Relaxed structures from a DFT study of the gas-phase reaction MoCl5 + HOSiH2OSiH2OH → Mo(OSiH2OSiH2OH)Cl4 + HCl; second reactant: a molecular model of a pair of neighbouring silanols, surface modeled: silica

They can include metastable forms and fragments. Learned potentials proposed many of the starting structures.

The reactants' complex (5 Cl, 6 H, 1 Mo, 3 O and 2 Si atoms, doublet), relaxed in ωB97X-D3(BJ):
17
pbc="F F F"
Mo -0.693 -1.675 -1.795
Cl 1.578 -1.84 -1.502
Cl -1.007 -2.764 0.198
Cl -2.891 -1.073 -1.733
Cl -0.351 0.052 -3.274
Cl -0.866 -3.355 -3.182
O -0.455 0.02 -0.402
H -0.529 -0.233 0.547
Si 0.372 1.476 -0.638
H 1.636 1.24 -1.35
H -0.521 2.446 -1.29
O 0.689 1.985 0.889
Si 0.769 1.336 2.381
H 0.191 2.292 3.347
H 2.157 0.965 2.742
O -0.163 -0.039 2.289
H 0.084 -0.833 2.773
